Relaxed point defects in Co3Pd (P63/mmc)

Each is one defect in a periodic cell, named by the atoms that it adds and removes. Nearby atoms may have rearranged, and its site needn't be the most stable one. Unless it was free, the lattice is the bulk crystal's, which may come from another functional.

Ba in place of one Co atom (BaCo47Pd16, net moment 92.9 μB), relaxed in r2SCAN:
64
Lattice="-2.5862 4.4794 8.2115 2.5862 -4.4794 8.2115 10.3448 0 0" pbc="T T T"
Co 1.181 -0.697 3.07
Co 3.985 -0.703 3.068
Co 6.389 -0.683 3.054
Co 9.131 -0.679 3.056
Co -0.007 1.435 3.099
Co 5.177 1.431 3.096
Pd 7.759 1.516 3.05
Pd 2.583 1.413 3.189
Pd 7.78 -1.528 5.037
Pd 2.565 -1.501 5.061
Co 5.181 -1.395 5.144
Co 1.164 0.688 5.145
Co 3.999 0.69 5.13
Co 6.422 0.702 5.089
Co 9.109 0.701 5.105
Co 10.337 -1.397 5.157
Co 3.839 -0.684 7.044
Co 6.517 -0.677 7.024
Pd 5.169 -3.066 7.076
Co 9.108 -0.693 7.141
Pd 2.574 1.516 7.121
Pd 7.771 1.526 7.125
Co 2.579 -3.044 7.165
Co 7.763 -3.048 7.168
Pd 10.346 -2.963 7.214
Co 1.227 -0.695 7.155
Co 5.179 1.327 7.24
Co -0.006 1.39 7.204
Co -1.405 3.782 7.194
Co 1.399 3.777 7.196
Co 3.803 3.797 7.21
Co 6.545 3.801 7.208
Co 3.689 -3.902 9.238
Co 6.656 -3.909 9.238
Co 9.006 -3.795 9.238
Co 11.686 -3.793 9.238
Pd 2.475 -1.497 9.238
Ba 5.176 -1.459 9.238
Pd 7.868 -1.496 9.238
Co 10.341 -1.331 9.238
Co 1.239 0.735 9.238
Co 9.1 0.732 9.238
Co 3.796 0.858 9.238
Co 6.557 0.857 9.238
Pd -0.003 2.99 9.238
Co 2.596 2.999 9.238
Pd 5.174 2.989 9.238
Co 7.748 3.009 9.238
Co 5.179 1.327 11.236
Co 1.227 -0.695 11.321
Co 9.108 -0.693 11.335
Co -0.006 1.39 11.272
Co 3.839 -0.684 11.432
Pd 2.574 1.516 11.355
Pd 7.771 1.526 11.351
Co 6.517 -0.677 11.452
Co 5.181 -1.395 13.332
Co 10.337 -1.397 13.319
Co 1.164 0.688 13.331
Co 3.999 0.69 13.346
Pd 2.565 -1.501 13.415
Pd 7.78 -1.528 13.439
Co 6.422 0.702 13.387
Co 9.109 0.701 13.371

Ba in place of one Pd atom (BaCo48Pd15, net moment 94.4 μB), relaxed in r2SCAN:
64
Lattice="-2.5862 4.4794 8.2115 2.5862 -4.4794 8.2115 10.3448 0 0" pbc="T T T"
Pd 2.56 1.514 3.048
Co 1.23 -0.728 3.09
Co 3.953 -0.704 3.08
Co 6.395 -0.702 3.075
Co 9.107 -0.729 3.084
Co 5.175 1.41 3.075
Pd 7.784 1.508 3.055
Co -0.005 1.291 3.199
Pd 2.586 -1.493 5.147
Pd 7.755 -1.495 5.132
Co 5.188 -1.429 5.094
Co 10.325 -1.418 5.127
Co 1.248 0.721 5.132
Co 3.942 0.728 5.094
Co 6.39 0.703 5.101
Co 9.107 0.692 5.137
Co 4.062 -0.641 7.042
Co 2.581 -3.189 7.065
Co 1.115 -0.65 7.065
Co 7.762 -3.07 7.189
Pd 5.147 -2.965 7.216
Pd 10.37 -2.972 7.21
Co 6.42 -0.701 7.172
Co 9.095 -0.707 7.18
Co -0.016 1.43 7.174
Co 5.189 1.432 7.172
Pd 2.592 1.46 7.216
Pd 7.755 1.491 7.154
Co -1.356 3.751 7.174
Co 1.367 3.775 7.184
Co 3.809 3.777 7.189
Co 6.521 3.751 7.18
Co 3.835 -3.9 9.238
Co 11.685 -3.898 9.238
Co 6.537 -3.777 9.238
Co 8.978 -3.776 9.238
Ba 2.601 -1.485 9.238
Pd 7.758 -1.497 9.238
Co 5.297 -1.364 9.238
Co 10.225 -1.37 9.238
Co 6.44 0.732 9.238
Co 9.08 0.731 9.238
Co 1.126 0.792 9.238
Co 4.054 0.79 9.238
Pd 0.001 2.987 9.238
Pd 5.169 2.987 9.238
Co 7.759 3.019 9.238
Co 2.583 3.07 9.238
Co 6.42 -0.701 11.304
Co 9.095 -0.707 11.296
Co -0.016 1.43 11.302
Co 5.189 1.432 11.304
Pd 2.592 1.46 11.26
Pd 7.755 1.491 11.322
Co 1.115 -0.65 11.411
Co 4.062 -0.641 11.434
Pd 2.586 -1.493 13.329
Pd 7.755 -1.495 13.344
Co 10.325 -1.418 13.349
Co 1.248 0.721 13.344
Co 9.107 0.692 13.339
Co 5.188 -1.429 13.382
Co 3.942 0.728 13.382
Co 6.39 0.703 13.375
